Relaxed structures: P63/mmc Zr(0001) on P63mc MoN(11-20)

6 cells of Zr(0001) on 1 of MoN(11-20), with [1-100] along [0001]; the film is strained by +2.3% and +0.6% in the plane and −0.9% along its normal. The learned potential PET-MAD placed the film on the substrate, for up to three pairs of terminations. DFT then relaxed up to 6 Å on each side of the interface, with the rest of the substrate held and the rest of the film rigid, and the same atoms of each slab alone.

The interface (Mo40N40Zr30), relaxed in r2SCAN+rVV10:
110
Lattice="5.6371 0 0 0 9.9304 0 0 0 38.4" pbc="T T F"
N 4.188 1.51 6.747
N 1.422 3.438 6.744
N 4.241 6.485 6.744
N 1.374 8.415 6.745
Mo 2.816 0.001 6.97
Mo 2.813 4.908 6.952
Mo 5.632 5.018 6.953
Mo 5.632 9.921 6.97
Mo 0.012 2.472 7.839
Mo 2.829 7.449 7.84
N 1.403 0.863 8.176
Mo 2.821 2.507 8.21
N 4.281 4.103 8.162
N 1.462 5.819 8.164
Mo 0.002 7.42 8.21
N 4.22 9.058 8.176
Mo 2.832 0.026 9.623
N 4.295 1.666 9.561
N 1.28 3.292 9.558
Mo 2.81 4.859 9.614
Mo 5.629 5.065 9.611
N 4.1 6.632 9.56
N 1.475 8.258 9.559
Mo 0.014 9.899 9.619
Mo 2.818 2.522 10.873
Mo 5.636 7.405 10.872
N 1.448 0.816 11.03
N 4.256 4.137 11.017
N 1.436 5.791 11.016
N 4.27 9.112 11.031
Mo 5.636 2.422 11.117
Mo 2.818 7.509 11.117
Mo 0.01 0.134 12.457
N 4.097 1.655 12.457
N 1.456 3.312 12.457
Mo 2.793 4.965 12.457
Mo 5.612 4.965 12.457
N 4.275 6.619 12.457
N 1.278 8.275 12.457
Mo 2.828 9.797 12.457
Mo 0.01 2.416 13.775
Mo 2.828 7.515 13.775
N 1.456 0.827 13.892
N 4.275 4.138 13.889
N 1.456 5.792 13.889
N 4.275 9.104 13.892
Mo 2.828 2.549 14.006
Mo 0.01 7.381 14.006
Mo 5.612 0.028 15.311
N 4.239 1.639 15.278
N 1.278 3.304 15.311
Mo 2.822 4.827 15.337
Mo 0.004 5.103 15.338
N 4.096 6.626 15.311
N 1.421 8.29 15.279
Mo 2.793 9.901 15.316
Mo 2.832 2.51 16.633
Mo 0.013 7.42 16.633
N 4.297 4.083 16.706
N 1.48 5.847 16.707
N 1.473 0.782 16.813
Mo 0.01 2.342 16.77
Mo 2.828 7.589 16.77
N 4.295 9.149 16.812
N 1.333 3.315 18.099
Mo 2.833 4.927 18.088
Mo 0.014 5.001 18.086
N 4.151 6.615 18.099
N 4.128 1.622 18.186
N 1.31 8.308 18.188
Mo 0.035 0.096 18.278
Mo 2.854 9.834 18.267
Mo 0.013 2.41 19.474
Mo 2.839 2.737 19.451
N 4.317 4.115 19.451
N 1.497 5.814 19.451
Mo 0.021 7.192 19.451
Mo 2.832 7.519 19.476
N 1.628 0.982 19.931
N 4.447 8.944 19.934
Zr 3.616 0.622 21.181
Zr 0.796 9.306 21.18
Zr 4.286 4.275 21.535
Zr 1.47 5.65 21.534
Zr 1.22 2.431 21.933
Zr 4.038 7.495 21.934
Zr 0.087 0.636 24.082
Zr 2.906 9.29 24.084
Zr 3.235 2.492 24.178
Zr 0.417 7.434 24.179
Zr 0.214 4.238 24.262
Zr 3.033 5.688 24.262
Zr 3.967 0.826 26.703
Zr 1.149 2.481 26.703
Zr 3.967 4.136 26.703
Zr 1.149 5.791 26.703
Zr 3.967 7.446 26.703
Zr 1.149 9.101 26.703
Zr 0.242 0.824 29.293
Zr 3.061 2.479 29.293
Zr 0.242 4.134 29.293
Zr 3.061 5.789 29.293
Zr 0.242 7.444 29.293
Zr 3.061 9.099 29.293
Zr 3.979 0.826 31.701
Zr 1.161 2.482 31.701
Zr 3.979 4.136 31.701
Zr 1.161 5.792 31.701
Zr 3.979 7.447 31.701
Zr 1.161 9.102 31.701

The strained slab of P63/mmc Zr(0001) alone (Zr30), relaxed in r2SCAN+rVV10:
30
Lattice="5.6371 0 0 0 9.9304 0 0 0 23.04" pbc="T T F"
Zr 3.911 0.823 6.538
Zr 1.091 2.479 6.54
Zr 3.911 4.133 6.538
Zr 1.091 5.788 6.538
Zr 3.911 7.442 6.539
Zr 1.091 9.098 6.539
Zr 0.191 0.824 8.926
Zr 3.01 2.478 8.923
Zr 0.19 4.135 8.927
Zr 3.008 5.787 8.925
Zr 0.191 7.444 8.924
Zr 3.01 9.098 8.926
Zr 3.923 0.829 11.52
Zr 1.104 2.484 11.52
Zr 3.923 4.139 11.52
Zr 1.104 5.794 11.52
Zr 3.923 7.449 11.52
Zr 1.104 9.104 11.52
Zr 0.198 0.827 14.11
Zr 3.017 2.482 14.11
Zr 0.198 4.137 14.11
Zr 3.017 5.792 14.11
Zr 0.198 7.447 14.11
Zr 3.017 9.103 14.11
Zr 3.935 0.83 16.519
Zr 1.116 2.485 16.519
Zr 3.935 4.14 16.519
Zr 1.116 5.795 16.519
Zr 3.935 7.45 16.519
Zr 1.116 9.105 16.519

The interface (Mo40N40Zr30), relaxed in r2SCAN+rVV10:
110
Lattice="5.6371 0 0 0 9.9304 0 0 0 40.32" pbc="T T F"
N 4.244 8.988 7.33
N 1.451 5.931 7.36
Mo 0.034 7.427 7.489
Mo 2.841 7.53 7.471
N 4.201 6.532 8.606
Mo 0.107 5.057 8.742
N 1.401 8.34 8.668
Mo 5.545 9.87 8.746
N 4.222 1.556 8.767
N 1.36 3.403 8.75
Mo 2.744 4.979 8.787
Mo 2.912 9.85 8.773
Mo 2.823 2.545 9.808
N 1.436 0.856 9.987
N 4.265 4.109 9.991
Mo 5.629 7.415 10.049
N 1.425 5.812 10.126
Mo 2.812 7.473 10.143
N 4.272 9.074 10.127
Mo 0.004 2.451 10.157
Mo 0.014 0.14 11.498
N 4.104 1.669 11.508
N 1.484 3.274 11.5
Mo 0.006 4.882 11.489
Mo 2.849 4.931 11.489
N 4.284 6.603 11.507
N 1.295 8.276 11.509
Mo 2.81 9.84 11.525
Mo 0.01 2.416 12.822
Mo 2.828 7.515 12.822
N 1.456 0.827 12.939
N 4.275 4.138 12.937
N 1.456 5.792 12.937
N 4.275 9.104 12.939
Mo 2.828 2.549 13.054
Mo 0.01 7.381 13.054
Mo 2.793 0 14.371
Mo 5.612 0 14.371
N 4.275 1.654 14.371
N 1.278 3.31 14.371
Mo 2.828 4.832 14.371
Mo 0.01 5.099 14.371
N 4.097 6.62 14.371
N 1.456 8.277 14.371
Mo 2.828 2.549 15.689
Mo 0.01 7.381 15.689
N 1.456 0.827 15.803
N 4.275 4.138 15.806
N 1.456 5.792 15.806
N 4.275 9.104 15.803
Mo 0.004 2.394 15.925
Mo 2.825 7.557 15.873
Mo 0.006 0.12 17.243
N 4.09 1.658 17.238
N 1.418 3.307 17.236
Mo 2.799 4.892 17.235
Mo 5.623 5.026 17.179
N 4.216 6.601 17.172
N 1.282 8.29 17.198
Mo 2.822 9.807 17.211
Mo 2.834 7.493 18.531
Mo 5.614 2.424 18.568
N 4.271 9.066 18.634
N 1.487 0.862 18.67
N 4.312 4.157 18.671
N 1.443 5.8 18.656
Mo 0.013 7.345 18.652
Mo 2.805 2.605 18.769
Mo 5.633 0.119 19.97
N 4.174 1.594 20.023
Mo 2.812 4.814 19.987
N 4.129 6.59 19.995
N 1.342 8.298 19.965
N 1.242 3.355 20.06
Mo 5.604 5.082 20.142
Mo 2.786 9.859 20.107
Mo 5.623 7.395 21.302
Mo 2.813 7.578 21.322
N 1.655 5.728 21.55
N 4.428 9.21 21.551
Zr 4.02 1.688 22.137
Zr 1.22 3.314 22.167
Zr 0.972 9.836 22.743
Zr 3.814 5.129 22.757
Zr 1.085 6.508 23.524
Zr 3.88 8.451 23.548
Zr 2.083 1.691 25.146
Zr 4.893 3.284 25.137
Zr 4.819 0.273 25.544
Zr 1.982 4.71 25.529
Zr 4.502 6.401 25.648
Zr 1.691 8.512 25.662
Zr 1.013 0.008 27.996
Zr 3.831 1.663 27.996
Zr 1.013 3.318 27.996
Zr 3.831 4.974 27.996
Zr 1.013 6.629 27.996
Zr 3.831 8.284 27.996
Zr 4.738 0.007 30.586
Zr 1.919 1.662 30.586
Zr 4.738 3.317 30.586
Zr 1.919 4.972 30.586
Zr 4.738 6.627 30.586
Zr 1.919 8.282 30.586
Zr 1.001 0.009 32.995
Zr 3.819 1.664 32.995
Zr 1.001 3.319 32.995
Zr 3.819 4.974 32.995
Zr 1.001 6.629 32.995
Zr 3.819 8.284 32.995
